Relaxed structures from a DFT study of gaseous PtI3; name: platinum triiodide

They can include metastable forms and fragments. An ion may have rearranged or come apart. Learned potentials proposed many of the starting structures.

The neutral form of PtI3 (3 I and 1 Pt atoms, doublet), relaxed in ωB97X-D3(BJ):
4
pbc="F F F"
Pt 0.06 -0.122 0.21
I -0.528 1.061 -1.847
I -1.928 -0.028 1.689
I 2.396 -0.911 -0.052

The cation of PtI3 (3 I and 1 Pt atoms, charge +1, triplet), relaxed in ωB97X-D3(BJ):
4
pbc="F F F"
Pt 0.01 -0.23 0.609
I -0.072 0.667 -1.725
I -2.192 0.111 1.661
I 2.254 -0.547 -0.545

The anion of PtI3 (3 I and 1 Pt atoms, charge -1, singlet), relaxed in ωB97X-D3(BJ):
4
pbc="F F F"
Pt 0.071 -0.338 0.346
I -0.287 1.392 -1.41
I -2.19 -0.044 1.486
I 2.406 -1.01 -0.423
